Relaxed surfaces of Sc2Nb2C3Sn (P63/mmc)

Miller indices refer to the conventional cell with roughly a = 3.2 Å, c = 24.6 Å. A slab's termination, or an adsorbate's site, needn't be the most stable one. Unless it was free, the lattice is the bulk crystal's, which may come from another functional.

A (0001) slab (6 C, 4 Nb, 4 Sc and 2 Sn atoms), relaxed in PBEsol with the first 9 atoms held:
16
Lattice="3.2288 0 0 -1.6144 2.7963 0 0 0 37.1547" pbc="T T F"
Nb 1.614 0.932 12.426
C 0 0 13.633
Nb 0 1.864 14.84
C 1.614 0.932 16.164
Sc 0 0 17.339
Sn 0 1.864 19.816
Sc 0 0 22.293
C 1.614 0.932 23.468
Nb 0 1.864 24.792
Sn 1.614 0.932 7.299
Sc 0 0 9.921
C 0 1.864 11.106
C 0 0 25.994
Nb 1.614 0.932 27.19
C 0 1.864 28.545
Sc 0 0 29.674

A (10-10) slab (24 C, 16 Nb, 16 Sc and 8 Sn atoms), relaxed in PBEsol with the first 40 atoms held:
64
Lattice="3.2288 0 0 0 24.7316 0 0 0 30.7455" pbc="T T F"
Nb 1.614 1.207 12.11
Nb 1.614 11.159 12.11
C 1.614 14.897 12.11
C 1.614 22.201 12.11
C 0 2.531 13.043
C 0 9.835 13.043
Nb 0 13.573 13.043
Sn 0 18.549 13.043
Nb 0 23.525 13.043
C 1.614 0 13.975
Sc 1.614 3.706 13.975
Sc 1.614 8.66 13.975
C 1.614 12.366 13.975
Sc 1.614 16.072 13.975
Sc 1.614 21.026 13.975
Nb 0 1.207 14.907
Sn 0 6.183 14.907
Nb 0 11.159 14.907
C 0 14.897 14.907
C 0 22.201 14.907
C 1.614 2.531 15.839
C 1.614 9.835 15.839
Nb 1.614 13.573 15.839
Sn 1.614 18.549 15.839
Nb 1.614 23.525 15.839
C 0 0 16.771
Sc 0 3.706 16.771
Sc 0 8.66 16.771
C 0 12.366 16.771
Sc 0 16.072 16.771
Sc 0 21.026 16.771
Nb 1.614 1.207 17.703
Sn 1.614 6.183 17.703
Nb 1.614 11.159 17.703
C 1.614 14.897 17.703
C 1.614 22.201 17.703
C 0 2.531 18.635
C 0 9.835 18.635
Nb 0 13.573 18.635
Nb 0 23.525 18.635
Sn 0 18.549 7.429
Sc 1.614 15.955 8.398
Sc 1.614 21.142 8.398
C 0 14.823 9.331
C 0 22.274 9.331
Sn 1.614 18.549 10.097
Nb 1.614 13.646 10.416
Nb 1.614 23.452 10.416
C 0 0.081 11.106
C 0 12.285 11.106
Sc 0 16.125 11.179
Sc 0 20.973 11.179
Sc 1.614 3.759 19.567
Sc 1.614 8.607 19.567
C 1.614 12.447 19.64
C 1.614 24.651 19.64
Nb 0 1.28 20.329
Nb 0 11.086 20.329
Sn 0 6.183 20.649
C 1.614 2.458 21.415
C 1.614 9.908 21.415
Sc 0 3.59 22.347
Sc 0 8.776 22.347
Sn 1.614 6.183 23.317

A (10-11) slab (24 C, 16 Nb, 16 Sc and 8 Sn atoms), relaxed in PBEsol with the first 41 atoms held:
64
Lattice="3.2288 0 0 1.6144 24.8891 0 0 0 30.83" pbc="T T F"
Nb 1.614 0.466 11.707
Sn 1.614 17.908 11.803
C 3.229 11.659 12.034
Nb 1.614 22.852 12.362
Sc 3.229 15.342 12.451
C 3.229 1.677 12.782
Nb 1.614 10.355 12.825
Sc 3.229 20.264 13.007
C 1.614 14.069 13.245
C 3.229 23.947 13.423
C 3.229 8.935 13.602
Sc 1.614 2.74 13.84
Nb 3.229 12.649 14.022
C 1.614 21.327 14.065
Sc 1.614 7.662 14.396
Nb 3.229 0.152 14.485
Sn 3.229 17.593 14.581
C 1.614 11.345 14.813
Sn 3.229 5.097 15.044
Nb 3.229 22.538 15.14
Sc 1.614 15.028 15.229
C 1.614 1.363 15.56
Nb 3.229 10.041 15.603
Sc 1.614 19.95 15.786
C 3.229 13.755 16.023
C 1.614 23.633 16.202
C 1.614 8.621 16.381
Sc 3.229 2.426 16.618
Nb 1.614 12.335 16.801
C 3.229 21.013 16.844
Sc 3.229 7.348 17.175
Nb 3.229 24.727 17.264
Sn 1.614 17.279 17.36
C 3.229 11.031 17.591
Sn 1.614 4.782 17.823
Nb 1.614 22.224 17.919
Sc 3.229 14.713 18.008
C 3.229 1.049 18.339
Nb 1.614 9.727 18.382
C 1.614 13.441 18.802
C 3.229 23.318 18.981
Sc 3.229 21.035 7.569
C 1.614 22.054 8.525
Sn 3.229 18.168 8.897
Sc 1.614 15.561 9.686
Nb 3.229 23.106 9.756
Sc 1.614 20.538 10.235
C 3.229 14.309 10.457
C 1.614 24.367 10.578
C 3.229 21.663 11.28
Nb 1.614 13.029 11.418
C 3.229 8.327 19.183
Sc 1.614 2.186 19.398
Nb 3.229 11.996 19.437
Nb 1.614 24.54 19.881
Sc 1.614 6.999 19.96
C 1.614 10.789 20.394
Sn 3.229 4.472 20.753
Nb 3.229 9.392 20.983
C 1.614 0.688 21.093
C 1.614 8.096 21.936
Sc 3.229 1.712 22.148
Sc 3.229 6.868 22.736
Sn 1.614 4.178 23.406

A (10-12) slab (24 C, 16 Nb, 16 Sc and 8 Sn atoms), relaxed in PBEsol with the first 38 atoms held:
64
Lattice="3.2288 0 0 0 25.356 0 0 0 30.1718" pbc="T T F"
Sc 0 14.442 11.812
Nb 0 24.477 12.17
C 0 7.948 12.255
C 1.614 13.091 12.462
Nb 1.614 21.917 12.547
Sc 1.614 6.596 12.905
Sc 0 19.274 12.905
Nb 0 11.594 13.079
Sn 0 3.975 13.268
C 1.614 0.207 13.371
C 1.614 10.211 13.722
C 0 22.889 13.722
C 1.614 20.215 14.073
Sn 0 16.447 14.177
Nb 0 8.828 14.365
Sc 0 1.148 14.54
Sc 1.614 13.826 14.54
Nb 1.614 23.861 14.898
C 1.614 7.331 14.982
C 0 12.474 15.19
Nb 0 21.301 15.274
Sc 0 5.98 15.632
Sc 1.614 18.658 15.632
Nb 1.614 10.977 15.807
Sn 1.614 3.358 15.995
C 0 24.946 16.099
C 0 9.594 16.45
C 1.614 22.272 16.45
C 0 19.598 16.801
Sn 1.614 15.83 16.904
Nb 1.614 8.211 17.093
Sc 1.614 0.531 17.267
Sc 0 13.209 17.267
Nb 0 23.244 17.625
C 0 6.715 17.71
C 1.614 11.857 17.917
Nb 1.614 20.684 18.002
Sc 1.614 5.363 18.36
Sc 0 20.657 7.57
Sn 0 17.64 8.499
C 1.614 21.56 8.638
Sc 1.614 14.903 9.058
C 0 13.597 9.718
Nb 0 22.458 9.982
Sc 1.614 19.862 10.163
Nb 1.614 12.207 10.536
C 1.614 23.616 10.942
C 0 10.759 10.965
Sn 1.614 17.064 11.265
C 0 20.855 11.338
Nb 1.614 9.452 11.784
Nb 0 10.353 18.388
C 1.614 24.306 18.834
Sn 0 2.742 18.906
C 1.614 9.047 19.207
C 0 21.545 19.23
Nb 0 7.598 19.636
Sc 0 25.3 20.009
Nb 1.614 22.703 20.19
C 1.614 6.208 20.454
Sc 0 4.903 21.113
C 0 23.601 21.533
Sn 1.614 2.166 21.672
Sc 1.614 24.504 22.602
